Relaxed structures from a DFT study of the etch step (*GeH)(*Si)2SiH + HF(g) → (*Si)2SiHF + *GeH2 (HF breaking the Si-Ge dimer bond) on Si0.5Ge0.5(100)-(2×1), with one H on each dimer atom

They can include metastable forms, forms that only their symmetry keeps from distorting, and reference structures, such as a clean host or a free molecule. Many lattices were held, and may come from another functional. Learned potentials proposed many of the starting structures, and made any amorphous part.

A slab (1 F, 28 Ge, 25 H and 28 Si atoms), relaxed in r2SCAN+rVV10 with the first 32 atoms held:
82
Lattice="11.0667 0 0 0 11.0667 0 0 0 25" pbc="T T F"
H 3.598 0.842 6.015
H 9.121 0.841 6.005
H 4.704 1.916 6.021
H 10.257 1.954 6.036
H 0.807 3.582 6.037
H 6.372 3.599 6.016
H 1.93 4.685 6.029
H 7.483 4.721 6.046
H 9.133 6.326 6.044
H 3.584 6.371 6
H 4.724 7.489 6.036
H 10.237 7.505 6.044
H 0.831 9.102 6.049
H 6.342 9.119 6.042
H 1.928 10.234 6.016
H 7.467 10.225 6.018
Ge 2.767 0 6.959
Ge 8.3 0 6.959
Si 0 2.767 6.959
Ge 5.533 2.767 6.959
Ge 2.767 5.533 6.959
Si 8.3 5.533 6.959
Si 0 8.3 6.959
Si 5.533 8.3 6.959
Si 1.383 1.383 8.343
Ge 6.917 1.383 8.343
Si 4.15 4.15 8.343
Ge 9.683 4.15 8.343
Si 1.383 6.917 8.343
Si 6.917 6.917 8.343
Ge 4.15 9.683 8.343
Ge 9.683 9.683 8.343
Si 2.723 2.806 9.674
Si 0.055 5.51 9.705
Ge 5.532 5.535 9.728
Ge 2.752 8.281 9.747
Si 8.256 8.3 9.689
Si 5.549 11.047 9.718
Ge 11.065 0.047 9.766
Ge 8.333 2.742 9.794
Ge 4.117 1.385 10.992
Ge 9.664 6.896 10.989
Si 1.365 4.121 11.137
Si 6.934 4.165 11.07
Si 1.399 9.707 11.067
Si 9.718 1.4 11.24
Ge 4.159 6.922 11.231
Ge 6.906 9.666 11.175
Ge 5.535 2.775 12.375
Si 8.277 5.544 12.368
Ge 11.047 8.327 12.366
Si 2.768 11.059 12.372
Si 0.04 2.762 12.593
Ge 2.733 5.479 12.619
Ge 8.338 11.06 12.644
Si 5.538 8.306 12.653
Si 1.462 1.289 13.842
Ge 6.823 1.432 13.945
Ge 9.629 4.235 13.866
Si 6.987 6.837 13.855
Ge 1.275 6.967 13.924
Si 9.777 9.608 13.921
Si 4.091 9.784 13.851
Ge 4.221 4.067 13.965
Si 4.996 0.456 15.142
Si 6.06 5.081 15.124
Ge 8.794 7.785 15.137
Ge 2.251 8.872 15.093
Si 0.498 10.595 15.08
Ge 3.257 2.177 15.184
Ge 7.769 3.322 15.174
Si 10.517 6.049 15.154
H 5.38 0.029 16.516
H 5.718 5.496 16.516
H 10.868 5.654 16.548
H 0.159 10.982 16.479
H 2.826 2.542 16.617
H 8.181 2.982 16.624
H 8.365 8.161 16.573
H 2.648 8.52 16.558
H 2.751 10.025 17.48
F 2.831 10.905 17.777

A slab (1 F, 28 Ge, 25 H and 28 Si atoms), relaxed in r2SCAN+rVV10 with the first 32 atoms held:
82
Lattice="11.0667 0 0 0 11.0667 0 0 0 25" pbc="T T F"
H 3.598 0.842 6.015
H 9.121 0.841 6.005
H 4.704 1.916 6.021
H 10.257 1.954 6.036
H 0.807 3.582 6.037
H 6.372 3.599 6.016
H 1.93 4.685 6.029
H 7.483 4.721 6.046
H 9.133 6.326 6.044
H 3.584 6.371 6
H 4.724 7.489 6.036
H 10.237 7.505 6.044
H 0.831 9.102 6.049
H 6.342 9.119 6.042
H 1.928 10.234 6.016
H 7.467 10.225 6.018
Ge 2.767 0 6.959
Ge 8.3 0 6.959
Si 0 2.767 6.959
Ge 5.533 2.767 6.959
Ge 2.767 5.533 6.959
Si 8.3 5.533 6.959
Si 0 8.3 6.959
Si 5.533 8.3 6.959
Si 1.383 1.383 8.343
Ge 6.917 1.383 8.343
Si 4.15 4.15 8.343
Ge 9.683 4.15 8.343
Si 1.383 6.917 8.343
Si 6.917 6.917 8.343
Ge 4.15 9.683 8.343
Ge 9.683 9.683 8.343
Si 2.723 2.808 9.674
Si 0.055 5.512 9.705
Ge 5.532 5.534 9.729
Ge 2.752 8.28 9.747
Si 8.258 8.3 9.688
Si 5.551 11.046 9.718
Ge 11.064 0.045 9.766
Ge 8.332 2.742 9.794
Ge 4.118 1.386 10.988
Ge 9.665 6.897 10.991
Si 1.367 4.125 11.136
Si 6.935 4.166 11.071
Si 1.395 9.702 11.068
Si 9.716 1.399 11.24
Ge 4.16 6.922 11.231
Ge 6.908 9.664 11.175
Ge 5.534 2.776 12.375
Si 8.278 5.544 12.368
Ge 11.046 8.325 12.376
Si 2.77 11.057 12.363
Si 0.037 2.766 12.584
Ge 2.728 5.488 12.625
Ge 8.342 11.055 12.649
Si 5.544 8.301 12.651
Si 1.459 1.289 13.823
Si 4.098 9.783 13.84
Ge 6.828 1.436 13.944
Ge 9.636 4.241 13.863
Si 6.997 6.841 13.859
Ge 1.274 6.973 13.943
Si 9.777 9.604 13.938
Ge 4.226 4.078 13.964
Si 4.996 0.456 15.128
Si 6.069 5.082 15.126
Ge 2.264 8.888 15.094
Si 0.505 10.605 15.077
Ge 3.256 2.176 15.158
Ge 7.779 3.323 15.172
Si 10.518 6.043 15.17
Ge 8.798 7.781 15.159
H 5.344 0.033 16.515
H 5.725 5.494 16.518
H 0.193 11.016 16.475
H 2.82 2.513 16.602
H 8.188 2.98 16.622
H 10.865 5.609 16.551
H 8.351 8.154 16.586
H 2.659 8.56 16.566
H 1.054 8.383 17.424
F 0.152 8.25 17.613

A slab (1 F, 28 Ge, 25 H and 28 Si atoms), relaxed in r2SCAN+rVV10 with the first 32 atoms held:
82
Lattice="11.0667 0 0 0 11.0667 0 0 0 25" pbc="T T F"
H 3.598 0.842 6.015
H 9.121 0.841 6.006
H 4.704 1.916 6.021
H 10.257 1.954 6.036
H 0.807 3.582 6.037
H 6.372 3.599 6.017
H 1.93 4.685 6.029
H 7.483 4.721 6.046
H 9.133 6.326 6.044
H 3.584 6.371 6
H 4.724 7.488 6.036
H 10.237 7.505 6.044
H 0.831 9.102 6.049
H 6.342 9.119 6.042
H 1.928 10.234 6.017
H 7.467 10.225 6.018
Ge 2.767 0 6.959
Ge 8.3 0 6.959
Si 0 2.767 6.959
Ge 5.533 2.767 6.959
Ge 2.767 5.533 6.959
Si 8.3 5.533 6.959
Si 0 8.3 6.959
Si 5.533 8.3 6.959
Si 1.383 1.383 8.343
Ge 6.917 1.383 8.343
Si 4.15 4.15 8.343
Ge 9.683 4.15 8.343
Si 1.383 6.917 8.343
Si 6.917 6.917 8.343
Ge 4.15 9.683 8.343
Ge 9.683 9.683 8.343
Si 2.729 2.788 9.675
Si 0.046 5.53 9.705
Ge 5.528 5.539 9.727
Ge 2.754 8.278 9.749
Si 8.277 8.292 9.688
Si 5.532 11.053 9.72
Ge 11.059 0.05 9.767
Ge 8.327 2.746 9.791
Ge 4.088 1.356 11.038
Ge 9.694 6.926 11.038
Si 1.365 4.124 11.093
Si 6.93 4.17 11.069
Si 1.393 9.705 11.062
Ge 6.906 9.66 11.129
Si 9.708 1.406 11.236
Ge 4.158 6.917 11.238
Ge 5.525 2.777 12.375
Si 8.279 5.551 12.369
Ge 0.028 8.37 12.443
Si 2.723 11.009 12.434
Si 0.039 2.796 12.552
Ge 2.705 5.461 12.594
Si 5.568 8.317 12.62
Ge 8.304 11.054 12.609
Si 1.422 1.329 13.829
Ge 6.814 1.432 13.938
Ge 9.63 4.242 13.861
Si 6.987 6.841 13.851
Si 9.727 9.634 13.931
Si 4.119 9.736 13.856
Ge 4.21 4.075 13.955
Ge 1.311 6.948 13.952
Si 4.985 0.446 15.128
Si 6.058 5.078 15.115
Si 10.934 0.161 15.157
Ge 3.246 2.175 15.167
Ge 7.767 3.321 15.161
Si 10.522 6.05 15.159
Ge 8.788 7.782 15.15
Ge 2.912 8.228 15.258
H 9.954 1.162 15.673
H 3.947 7.211 15.773
H 5.344 0.046 16.519
H 5.73 5.48 16.513
H 2.288 8.895 16.48
F 0.578 10.607 16.465
H 2.827 2.522 16.612
H 8.174 2.984 16.613
H 10.85 5.646 16.557
H 8.353 8.147 16.586
